Relaxed structures: amorphous Sb30Te65Se5

A learned potential made each cell by melting and quenching, and DFT then relaxed it at 0 K.

A cell of the glass, with its volume free (30 Sb, 5 Se and 65 Te atoms), relaxed in r2SCAN+rVV10:
100
Lattice="15.1661 0 0 0 15.1661 0 0 0 15.1661" pbc="T T T"
Te 7.091 4.106 0.041
Se 1.077 0.196 0.303
Te 3.248 6.16 0.293
Sb 13.857 1.406 0.477
Sb 5.163 10.627 0.839
Te 3.038 12.527 0.967
Te 12.556 14.025 1.005
Te 11.055 2.841 1.076
Te 8.407 9.021 1.135
Sb 12.28 7.387 1.2
Te 9.104 14.665 1.364
Sb 2.147 2.204 1.861
Te 9.76 12.104 2.195
Te 6.23 0.136 2.31
Te 12.863 4.725 2.319
Te 3.701 4.889 2.664
Te 8.262 5.358 2.869
Sb 11.328 0.73 3.089
Te 15.142 6.856 3.1
Te 3.387 8.976 3.197
Sb 14.505 13.654 3.265
Te 14.268 1.671 3.42
Te 5.853 7.431 3.421
Te 6.581 12.602 3.378
Te 0.287 10.841 3.517
Te 11.178 8.471 3.596
Te 3.963 1.078 3.74
Sb 10.804 5.694 4.66
Sb 2.235 6.546 4.878
Te 7.046 9.682 4.886
Te 4.318 12.823 4.993
Te 12.302 13.175 5.023
Te 9.965 2.579 5.194
Sb 7.458 3.977 5.185
Sb 13.889 8.532 5.155
Te 1.157 14.473 5.515
Te 1.389 3.731 5.553
Sb 4.243 10.086 5.776
Te 1.249 11.578 6.207
Te 6.897 0.244 6.352
Te 13.13 6.021 6.535
Te 4.831 6.775 6.604
Te 8.638 11.988 6.616
Te 8.888 5.828 6.844
Te 12.834 1.626 6.873
Te 1.054 8.335 6.97
Sb 13.926 14.222 7.28
Sb 10.328 0.341 7.433
Se 3.043 3.137 7.422
Sb 7.124 8.311 8.011
Te 9.737 9.823 8.046
Te 12.98 10.054 7.959
Sb 6.282 12.917 7.973
Sb 2.969 0.025 8.099
Sb 6.618 2.319 8.162
Sb 0.813 3.513 8.852
Te 3.326 6.764 8.97
Te 5.218 10.182 8.962
Sb 13.195 7.314 9.112
Te 2.36 12.517 9.071
Te 9.079 1.824 9.533
Te 11.878 14.073 9.542
Te 0.677 0.756 9.595
Te 12.752 4.174 9.671
Se 10.736 7.55 9.933
Sb 9.918 4.986 9.968
Te 4.829 1.144 10.072
Sb 14.553 11.519 10.216
Te 5.12 5.107 10.293
Te 7.67 13.525 10.449
Te 7.221 6.925 10.667
Sb 10.118 11.854 10.697
Te 1.314 9.484 10.982
Te 1.27 4.567 11.521
Se 12.574 10.348 11.625
Sb 6.125 11.36 11.875
Te 3.747 13.549 12.065
Te 8.576 9.704 12.203
Sb 13.429 4.48 12.457
Te 13.386 1.206 12.575
Te 6.567 3.07 12.617
Te 15.131 13.263 12.689
Te 10.392 4.374 12.841
Se 13.195 7.133 12.781
Te 10.685 1.452 12.854
Te 10.543 13.405 13.121
Sb 0.516 7.753 13.159
Sb 1.486 2.157 13.283
Te 7.402 0.577 13.383
Sb 2.129 11.437 13.518
Te 4.351 9.262 13.586
Sb 13.051 11.647 13.87
Te 6.943 12.448 14.472
Te 5.896 6.549 14.578
Sb 4.929 14.605 14.553
Te 3.925 2.536 14.729
Sb 9.933 10.763 14.679
Te 9.757 6.974 15.018
Te 0.217 4.006 15.111
Te 15.124 9.733 15.083

A cell of the glass, with its volume free (30 Sb, 5 Se and 65 Te atoms), relaxed in r2SCAN+rVV10:
100
Lattice="15.185 0 0 0 15.185 0 0 0 15.185" pbc="T T T"
Te 9.558 4.989 0.053
Te 11.934 1.211 0.162
Te 11.265 10.489 0.18
Sb 1.775 3.689 0.331
Te 0.309 9.349 0.353
Te 6.735 7.551 0.47
Sb 12.777 8.06 0.875
Te 1.033 0.775 1.106
Te 5.83 4.476 1.497
Te 4.702 13.548 1.672
Sb 1.662 7.317 1.793
Sb 9.55 2.426 1.973
Te 14.305 5.723 2.085
Te 10.36 6.709 2.051
Te 13.992 12.232 2.19
Te 4.484 9.196 2.264
Sb 1.831 12.911 2.408
Te 11.172 13.866 2.379
Se 3.503 4.427 2.612
Se 8.447 10.516 2.681
Te 8.647 15.014 3.035
Te 13.578 1.686 3.441
Te 5.366 0.45 3.508
Te 7.665 4.208 3.562
Te 2.25 10.305 3.659
Sb 2.816 1.831 3.767
Te 0.193 3.661 4.217
Te 11.999 8.977 4.227
Sb 8.745 8.532 4.291
Te 11.197 2.707 4.418
Te 5.724 7.67 4.455
Sb 12.611 6.207 4.722
Te 11.277 12.431 4.788
Sb 8.273 12.174 4.866
Sb 13.98 13.935 4.863
Te 1.738 14.431 4.975
Te 5.159 11.792 5.154
Te 15.05 7.089 5.926
Te 4.429 2.306 6.101
Te 15.063 11.399 6.191
Te 8.68 5.831 6.354
Se 8.666 10.091 6.435
Te 3.99 4.976 6.803
Sb 5.698 9.468 6.781
Sb 13.282 9.181 6.955
Te 2.993 8.463 7.283
Te 11.148 6.544 7.434
Sb 5.417 13.543 7.389
Te 13.971 0.061 7.499
Te 8.281 13.842 7.478
Te 11.764 11.844 8.013
Te 11.735 3.055 8.058
Te 2.229 13.767 8.114
Te 8.111 3.628 8.315
Sb 1.4 5.557 8.476
Sb 11.364 0.209 8.632
Te 0.931 2.744 8.701
Sb 14.602 12.62 8.748
Te 7.124 7.514 9.2
Sb 2.629 10.486 9.207
Te 5.489 11.469 9.323
Sb 5.592 4.652 9.371
Te 14.841 9.555 9.642
Te 4.564 1.823 9.657
Te 13.892 6.084 10.023
Te 10.234 10.778 10.019
Te 8.475 1.246 10.309
Sb 13.523 3.219 10.282
Te 8.812 13.202 10.296
Sb 9.197 5.978 10.538
Te 3.227 13.483 10.743
Te 2.886 5.723 10.997
Te 12.626 15.084 11.133
Sb 2.332 2.719 11.371
Te 7.015 8.969 11.776
Te 3.351 9.421 11.861
Sb 6.225 1.441 12.027
Te 11.053 3.732 12.042
Te 1.256 15.122 11.965
Te 7.14 4.781 12.252
Sb 0.32 6.336 12.524
Te 9.67 8.085 12.507
Sb 0.598 9.423 12.492
Te 5.706 13.927 12.772
Sb 10.387 0.825 12.867
Te 15.063 3.354 13.176
Sb 5.413 6.907 13.155
Te 12.59 6.98 13.436
Te 13.072 11.245 13.438
Te 9.752 13.182 13.462
Te 4.031 2.771 14.043
Sb 3.046 14.926 14.47
Sb 12.297 4.125 14.572
Te 7.164 10.256 14.637
Se 1.684 12.466 14.627
Te 7.851 1.693 14.676
Se 2.437 6.289 14.701
Te 4.471 10.923 14.768
Sb 14.424 13.456 14.851
Sb 7.58 14.088 15.096

A cell of the glass, with its volume free (30 Sb, 5 Se and 65 Te atoms), relaxed in r2SCAN+rVV10:
100
Lattice="15.0838 0 0 0 15.0838 0 0 0 15.0838" pbc="T T T"
Sb 2.035 14.048 0.031
Te 5.263 9.327 0.24
Te 5.102 3.849 0.427
Te 14.658 9.989 0.622
Te 13.851 13.927 0.734
Te 0.695 5.234 0.767
Te 10.027 10.526 1.017
Sb 8.2 0.57 1.228
Sb 2.436 2.931 1.404
Te 2.628 7.16 1.372
Sb 10.995 3.7 1.678
Te 12.041 6.686 1.719
Te 1.565 11.469 1.884
Sb 4.917 11.785 1.852
Te 8.192 8.775 2.332
Te 3.742 0.303 2.355
Te 10.839 0.848 2.745
Te 15.026 1.902 2.709
Se 7.186 12.721 2.734
Sb 11.993 11.978 2.932
Te 8.519 4.986 3.225
Te 6.619 2.265 3.69
Se 3.185 4.084 3.671
Te 1.448 7.716 3.863
Sb 10.085 7.244 3.987
Sb 0.787 4.878 4.121
Te 6.054 7.241 4.118
Te 12.709 9.454 4.05
Te 1.507 15.037 4.106
Te 4.76 9.766 4.482
Sb 7.628 10.826 4.688
Sb 0.544 11.07 4.749
Te 10.14 12.637 4.99
Te 13.797 13.27 5.066
Sb 12.94 2.057 5.198
Sb 9.12 2.523 5.152
Te 12.32 4.844 5.181
Sb 5.968 0 5.343
Te 2.931 12.557 5.444
Sb 5.456 4.22 6.228
Te 7.981 7.988 6.206
Se 8.321 0.228 6.424
Te 14.175 7.608 6.39
Sb 12.238 11.055 6.585
Te 1.641 4.505 6.889
Se 11.396 1.49 7.242
Te 4.532 1.682 7.204
Te 3.148 7.305 7.194
Te 6.606 12.191 7.197
Te 14.951 2.319 7.308
Te 8.106 4.231 7.294
Te 14.966 10.053 7.535
Te 10.673 8.753 7.707
Sb 5.039 9.568 7.668
Sb 12.513 3.967 8.219
Te 3.091 13.661 8.349
Te 9.154 12.667 8.554
Te 4.778 5.605 8.667
Te 14.565 13.612 8.694
Sb 7.398 1.777 8.855
Te 14.422 6.299 8.869
Te 3.059 11.047 9.242
Te 12.175 12.287 9.325
Sb 8.82 10.026 9.582
Te 10.408 5.623 9.916
Te 2.172 2.843 10.082
Te 9.899 1.362 10.342
Sb 12.441 7.862 10.413
Te 5.41 8.409 10.414
Te 6.672 14.279 10.516
Te 13.528 2.993 10.869
Te 6.612 3.59 11.011
Te 2.217 6.801 11.146
Te 3.949 14.627 11.063
Sb 15 14.974 11.216
Te 6.183 10.977 11.28
Te 14.707 9.706 11.402
Te 10.489 10.353 11.885
Te 12.346 14.374 12.018
Sb 4.139 2.504 12.068
Sb 0.912 4.372 12.119
Sb 11.364 4.275 12.249
Te 7.796 7.396 12.297
Sb 8.009 0.986 12.468
Te 1.098 12.658 12.649
Te 13.196 6.426 12.794
Te 3.773 5.312 13.138
Sb 1.047 8.27 13.448
Sb 7.895 10.011 13.368
Te 3.284 10.088 13.459
Sb 13.612 11.911 13.71
Te 1.579 1.545 13.821
Te 9.041 13.864 14.109
Se 9.464 6.739 14.269
Te 4.761 13.163 14.36
Sb 11.464 8.386 14.578
Sb 11.915 0.535 14.668
Te 5.451 1.062 14.833
Te 8.927 2.948 14.855
Te 13.239 3.125 14.907

A cell of the glass, with its volume free (30 Sb, 5 Se and 65 Te atoms), relaxed in r2SCAN+rVV10:
100
Lattice="15.2423 0 0 0 15.2423 0 0 0 15.2423" pbc="T T T"
Sb 8.413 2.256 0.192
Sb 0.62 2.984 0.184
Te 13.953 5.24 0.371
Te 2.122 12.754 0.691
Te 11.741 11.359 0.882
Te 2.75 4.649 1.056
Te 4.283 7.906 1.124
Te 6.832 0.156 1.231
Sb 9.771 13.43 1.15
Te 9.77 5.011 1.297
Sb 6.867 6.433 1.44
Te 1.094 10.274 1.456
Sb 4.621 2.323 1.683
Te 14.686 14.402 1.856
Sb 5.93 10.066 2.006
Sb 12.248 2.463 2.391
Sb 0.655 6.309 2.425
Sb 9.71 9.416 2.378
Te 11.771 6.556 2.539
Sb 4.003 13.452 2.845
Te 0.179 2.172 2.921
Te 12.147 14.936 3.004
Sb 14.335 11.272 3.199
Te 8.504 11.859 3.254
Te 9.484 2.802 3.366
Te 6.04 4.342 3.41
Te 7.417 8.028 3.765
Te 14.012 8.451 3.776
Te 4.125 10.979 4.062
Se 0.046 4.53 4.19
Te 2.902 7.44 4.303
Te 9.002 0.271 4.91
Te 4.303 1.462 4.912
Sb 3.543 4.627 4.94
Te 2.465 14.653 4.967
Te 10.68 6.277 5.075
Se 11.889 12.102 5.258
Sb 11.173 9.109 5.356
Te 0.671 11.628 5.586
Te 14.003 0.151 6.233
Te 12.726 2.626 6.323
Te 1.043 7.404 6.43
Te 7.825 4.127 6.486
Sb 9.519 12.503 6.481
Te 6.929 0.927 6.626
Te 6.357 13.263 6.572
Te 8.78 9.754 6.813
Te 5.132 5.125 7.258
Sb 13.565 11.724 7.252
Te 12.889 8.98 7.586
Te 2.049 5.184 7.759
Te 4.058 12.519 7.986
Te 0.658 0.575 8.233
Te 9.888 1.492 8.745
Te 11.688 5.451 8.68
Te 4.379 2.099 8.844
Sb 13.575 3.321 8.932
Te 10.774 13.069 8.966
Sb 9.028 4.171 9.138
Sb 5.61 9.155 9.107
Se 6.966 6.886 9.581
Te 1.123 11.886 9.736
Sb 14.449 14.135 10.034
Te 3.043 8.389 10.064
Te 8.67 11.808 10.338
Te 7.007 14.278 10.398
Te 11.956 1.569 10.54
Te 3.067 0.324 10.612
Te 6.259 3.126 10.643
Te 10.13 9.07 10.633
Te 14.272 8.524 10.668
Sb 4.515 13.002 10.727
Sb 4.475 5.461 10.757
Sb 0.555 6.171 11.326
Te 6.147 10.342 11.589
Sb 11.792 6.641 11.691
Te 12.784 11.762 11.919
Sb 7.895 7.573 11.986
Te 2.531 3.767 12.223
Te 13.725 4.541 12.334
Te 1.678 11.455 12.414
Te 9.402 5.148 12.499
Te 0.114 15.214 12.461
Te 8.68 1.237 12.786
Sb 3.668 8.859 12.857
Sb 4.416 1.764 12.956
Se 5.225 6.603 12.991
Sb 14.635 9.678 13.246
Sb 10.746 10.123 13.367
Sb 6.647 14.654 13.429
Te 1.301 7.33 13.812
Te 11.536 14.766 13.942
Se 12.226 8.098 14.096
Sb 13.956 13.307 14.184
Te 7.935 12.179 14.292
Te 12.254 2.087 14.775
Te 5.999 3.724 14.767
Te 2.777 0.664 15.046
Te 5.099 12.078 15.048
Te 8.3 8.839 15.17

A cell of the glass, with its volume free (30 Sb, 5 Se and 65 Te atoms), relaxed in r2SCAN+rVV10:
100
Lattice="15.2182 0 0 0 15.2182 0 0 0 15.2182" pbc="T T T"
Sb 7.285 1.034 0.074
Te 13.879 10.346 0.061
Te 10.119 1.719 0.189
Te 4.377 14.566 0.245
Sb 10.266 5.122 0.535
Te 7.729 9.994 0.849
Te 7.526 6.129 1.141
Sb 14.835 2.826 1.172
Se 0.793 5.169 1.164
Te 4.146 8.397 1.165
Te 11.976 7.346 1.371
Sb 4.676 11.111 1.425
Te 1.746 11.647 1.631
Te 7.541 13.846 1.649
Sb 10.511 14.279 1.662
Te 13.611 14.549 1.929
Sb 1.297 8.855 2.05
Te 12.53 3.287 2.841
Se 7.06 2.398 2.915
Sb 4.43 2.613 3.201
Sb 8.849 7.574 3.237
Te 1.35 14.895 3.222
Te 10.947 11.722 3.438
Sb 13.492 6.053 3.472
Te 4.419 5.375 3.65
Te 1.055 2.401 3.885
Te 9.489 4.938 3.926
Sb 13.743 12.472 3.863
Te 13.965 9.126 4.129
Te 3.941 14.327 4.267
Te 10.475 0.486 4.525
Te 2.658 8.392 4.508
Sb 3.487 11.394 4.573
Sb 13.387 1.28 4.91
Te 7.589 11.677 4.892
Sb 7.217 0.805 5.035
Te 11.505 6.033 5.492
Te 7.085 7.55 5.5
Se 5.143 2.181 6.041
Sb 10.373 13.016 5.958
Te 0.8 5.214 6.18
Sb 0.542 9.047 6.278
Te 1.276 11.839 6.258
Te 9.199 2.353 6.388
Sb 3.655 4.964 6.387
Te 13.212 13.566 6.486
Te 10.903 9.935 6.846
Te 5.312 11.599 6.779
Sb 8.031 9.752 7.003
Sb 3.876 0.06 7.166
Se 1.526 1.065 7.171
Te 12.831 2.723 7.25
Te 4.335 7.497 7.515
Te 7.427 4.081 8.249
Te 8.197 15.025 8.231
Sb 0.628 3.367 8.363
Te 9.861 5.447 8.497
Te 12.964 7.202 8.483
Sb 11.612 0.435 8.878
Te 3.152 10.784 8.91
Te 14.135 10.985 9.309
Te 3.149 4.157 9.602
Te 7.069 12.854 9.641
Te 14.386 15.066 9.643
Te 8.766 7.69 9.75
Sb 11.268 9.206 9.679
Te 2.641 6.886 9.756
Te 4.97 1.359 9.855
Te 2.437 13.266 9.981
Te 13.755 5.246 10.328
Sb 7.823 1.987 10.359
Te 5.426 10.108 10.492
Te 10.901 13.197 10.651
Te 10.991 2.353 10.9
Sb 4.981 14.081 11.193
Te 0.071 9.265 11.266
Sb 13.597 12.924 11.427
Sb 14.452 1.833 11.811
Te 0.755 5.635 12.086
Te 5.42 5.551 12.124
Te 8.66 10.189 12.092
Te 2.01 1.215 12.168
Te 12.169 7.604 12.46
Te 7.683 15.014 12.687
Sb 10.7 0.076 12.899
Te 7.408 3.869 12.99
Te 9.865 5.998 12.994
Te 4.569 9.105 12.996
Te 0.748 10.808 13.422
Te 11.646 10.113 13.635
Te 13.617 0.024 13.769
Sb 7.45 8.212 13.822
Te 4.633 11.883 13.865
Te 3.364 5.346 14.145
Te 13.01 3.943 14.193
Sb 8 12.256 14.251
Sb 14.381 6.374 14.542
Se 10.674 12.906 14.587
Sb 2.112 0.978 14.958
Te 4.225 2.941 15.206

A cell of the glass, with its volume free (30 Sb, 5 Se and 65 Te atoms), relaxed in r2SCAN+rVV10:
100
Lattice="15.1192 0 0 0 15.1192 0 0 0 15.1192" pbc="T T T"
Se 7.978 10.395 0.136
Te 3.984 1.646 0.27
Te 14.744 1.514 0.742
Te 12.983 4.262 0.729
Te 11.837 6.838 0.811
Sb 14.131 13.328 0.935
Te 8.245 4.845 1.142
Te 14.727 10.537 1.083
Sb 3.043 4.15 1.273
Sb 6.492 7.437 1.335
Te 7.918 0.556 1.384
Sb 6.352 11.693 1.597
Te 4.326 9.618 1.68
Te 0.538 7.011 2.085
Te 11.119 12.652 2.113
Te 3.04 13.523 2.358
Te 1.309 2.094 2.856
Te 9.282 8.736 3.016
Sb 10.183 5.989 3.075
Sb 13.431 8.448 3.131
Sb 7.986 2.937 3.325
Te 4.988 3.682 3.538
Sb 1.348 11.332 3.54
Te 9.209 14.318 3.534
Te 11.005 2.652 3.585
Te 5.285 6.519 3.731
Sb 14.439 4.552 3.863
Te 4.821 0.571 4.124
Te 14.795 13.509 4.232
Sb 2.215 7.924 4.405
Te 12.514 11.918 4.671
Te 12.624 6.365 5.158
Te 6.545 9.601 5.273
Te 1.721 5.34 5.42
Te 15.057 9.433 5.398
Te 3.546 12.301 5.432
Te 8.43 5.013 5.553
Te 10.485 9.264 5.573
Te 7.109 0.729 5.685
Te 13.82 2.324 5.721
Te 7.405 12.265 5.672
Te 2.749 1.7 6.008
Sb 11.01 3.708 6.195
Te 11.189 14.282 6.28
Te 5.217 4.775 7.189
Sb 8.478 7.895 7.314
Te 3.464 8.298 7.382
Sb 2.122 14.044 7.352
Te 9.793 1.275 7.549
Sb 5.594 11.122 7.522
Te 0.588 2.992 7.684
Te 12.246 10.222 8.105
Se 0.974 11.59 8.062
Sb 5.036 1.985 8.168
Sb 2.591 5.731 8.233
Sb 10.03 11.945 8.291
Te 13.603 14.891 8.251
Se 4.527 14.087 8.496
Te 14.877 7.453 8.72
Te 10.746 6.914 8.866
Te 7.952 10.018 9.215
Te 6.605 6.111 9.452
Sb 9.7 4.446 9.645
Sb 1.771 9.303 9.625
Te 12.51 3.647 9.66
Te 0.789 0.698 9.833
Sb 14.173 12.186 9.791
Se 7.115 2.102 9.907
Sb 11.665 0.956 10.095
Te 3.361 2.832 10.393
Sb 13.052 8.308 10.774
Te 10.907 12.854 10.857
Te 4.251 10.939 11.002
Se 7.2 13.423 11.047
Te 3.426 7.163 11.101
Sb 4.648 13.761 11.152
Sb 5.902 3.775 11.453
Te 0.902 13.546 11.577
Te 14.928 10.202 11.868
Te 6.747 7.777 11.996
Te 10.308 10.005 12.092
Te 9.121 1.584 12.367
Te 9.495 4.548 12.521
Te 13.116 0.829 12.793
Sb 6.784 11.233 12.793
Sb 13.905 4.449 13.121
Te 9.233 7.47 13.14
Te 14.1 7.241 13.293
Sb 12.802 12.887 13.435
Te 1.565 4.156 13.541
Sb 1.629 1.133 13.81
Te 6.473 1.782 13.757
Sb 2.587 7.472 13.761
Te 3.869 10.048 13.978
Te 11.801 10.259 14.461
Te 5.619 13.241 14.473
Te 10.201 13.586 14.518
Sb 10.845 1.232 14.6
Te 4.904 5.85 14.591
Te 1.735 13.385 14.988
